Relaxed crystal structures

Cs2CuNbTe4 (Fddd), no spin, relaxed in r2SCAN+rVV10:
{"group": "Fddd", "origin": 2, "cell": {"a": 6.132, "b": 15.157, "c": 26.738}, "sites": [["Cs", "16g", 0.125, 0.125, 0.445], ["Cu", "8a", 0.125, 0.125, 0.125], ["Nb", "8b", 0.125, 0.125, 0.625], ["Te", "32h", 0.1232, 0.2767, 0.3187]]}
